Relaxed surfaces of CuAuSn (I4/mmm)

Miller indices refer to the conventional cell with roughly a = 4.1 Å, c = 12.8 Å. A slab's termination, or an adsorbate's site, needn't be the most stable one. Unless it was free, the lattice is the bulk crystal's, which may come from another functional.

A (001) slab (4 Au, 4 Cu and 4 Sn atoms), relaxed in PBEsol:
12
Lattice="4.0715 0 0 0 4.0715 0 0 0 24.6995" pbc="T T F"
Sn 0 0 7.101
Au 2.036 2.036 7.467
Cu 2.036 0 9.136
Cu 0 2.036 9.136
Au 2.036 2.036 10.85
Sn 0 0 11.081
Sn 2.036 2.036 13.618
Au 0 0 13.849
Cu 2.036 0 15.564
Cu 0 2.036 15.564
Au 0 0 17.233
Sn 2.036 2.036 17.599

A (112) slab (10 Au, 10 Cu and 10 Sn atoms), relaxed in PBEsol:
30
Lattice="5.758 0 0 0 7.0282 0 0 0 26.0423" pbc="T T F"
Au 0 1.546 7.3
Sn 2.879 1.745 7.314
Cu 1.324 6.445 7.96
Cu 4.434 6.445 7.96
Sn 0 4.14 8.149
Au 2.879 4.342 8.29
Au 2.879 0.473 9.819
Sn 0 0.722 10.058
Cu 1.504 5.35 10.377
Cu 4.254 5.35 10.377
Sn 2.879 2.957 10.863
Au 0 3.298 10.921
Au 0 6.175 12.434
Sn 2.879 6.471 12.576
Cu 1.44 4.08 13.021
Cu 4.319 4.08 13.021
Sn 0 1.689 13.466
Au 2.879 1.985 13.608
Au 2.879 4.861 15.121
Sn 0 5.203 15.179
Cu 1.375 2.81 15.666
Cu 4.383 2.81 15.666
Sn 2.879 0.41 15.985
Au 0 0.658 16.223
Au 0 3.818 17.752
Sn 2.879 4.02 17.893
Cu 1.555 1.714 18.083
Cu 4.203 1.714 18.083
Sn 0 6.415 18.728
Au 2.879 6.614 18.742

A (110) slab (20 Au, 20 Cu and 20 Sn atoms), relaxed in PBEsol:
60
Lattice="5.758 0 0 0 12.8229 0 0 0 28.675" pbc="T T F"
Cu 1.667 0 7.686
Cu 4.091 0 7.686
Sn 2.879 2.225 8.469
Sn 2.879 10.598 8.469
Au 0 1.765 8.561
Sn 0 4.515 8.619
Au 2.879 4.936 8.552
Au 2.879 7.887 8.552
Sn 0 8.308 8.619
Au 0 11.058 8.561
Cu 1.314 0 10.145
Cu 4.444 0 10.145
Cu 1.427 6.411 10.104
Cu 4.331 6.411 10.104
Au 2.879 1.76 11.269
Au 2.879 11.063 11.269
Sn 0 2.041 11.448
Sn 0 10.781 11.448
Au 0 4.733 11.493
Au 0 8.09 11.493
Sn 2.879 4.489 11.552
Sn 2.879 8.334 11.552
Cu 1.551 0 12.805
Cu 4.207 0 12.805
Cu 1.329 6.411 13.044
Cu 4.43 6.411 13.044
Sn 2.879 2.056 14.243
Sn 2.879 10.767 14.243
Au 0 1.607 14.25
Au 0 11.216 14.25
Sn 0 4.356 14.432
Au 2.879 4.804 14.425
Au 2.879 8.019 14.425
Sn 0 8.467 14.432
Cu 1.551 0 15.632
Cu 4.208 0 15.632
Cu 1.328 6.411 15.87
Cu 4.43 6.411 15.87
Sn 0 1.923 17.123
Sn 0 10.9 17.123
Au 2.879 1.679 17.182
Sn 2.879 4.37 17.227
Sn 2.879 8.453 17.227
Au 2.879 11.144 17.182
Au 0 4.651 17.406
Au 0 8.172 17.406
Cu 1.565 6.411 18.53
Cu 4.193 6.411 18.53
Cu 1.452 0 18.571
Cu 4.306 0 18.571
Au 0 1.475 20.123
Sn 2.879 1.896 20.056
Au 2.879 4.647 20.114
Au 2.879 8.176 20.114
Sn 2.879 10.927 20.056
Au 0 11.347 20.123
Sn 0 4.187 20.206
Sn 0 8.636 20.206
Cu 1.212 6.411 20.989
Cu 4.546 6.411 20.989

A (114) slab (10 Au, 10 Cu and 10 Sn atoms), relaxed in PBEsol:
30
Lattice="5.758 0 0 2.879 8.6175 0 0 0 23.384" pbc="T T F"
Sn 5.768 3.264 7.088
Au 2.884 3.597 7.413
Cu 4.475 5.582 7.618
Cu 7.059 5.588 7.618
Au 5.765 7.814 7.569
Sn 2.889 7.935 7.719
Sn 2.886 1.389 9.147
Au 5.767 1.554 9.39
Cu 1.401 3.753 9.635
Cu 4.367 3.751 9.63
Au 2.884 5.945 9.755
Sn 5.763 6.142 9.959
Sn 2.877 8.149 11.363
Au 5.758 8.374 11.486
Cu 1.44 1.885 11.692
Cu 4.319 1.885 11.692
Au 5.758 4.013 11.898
Sn 2.881 4.238 12.021
Sn 5.753 6.245 13.425
Au 2.874 6.442 13.629
Cu 1.478 0.016 13.749
Cu 4.27 0.018 13.754
Au 2.87 2.215 13.994
Sn 5.751 2.38 14.237
Sn 2.869 4.452 15.665
Au 5.751 4.572 15.815
Cu 4.457 6.798 15.766
Cu 7.041 6.805 15.766
Au 5.753 0.172 15.971
Sn 2.869 0.505 16.296
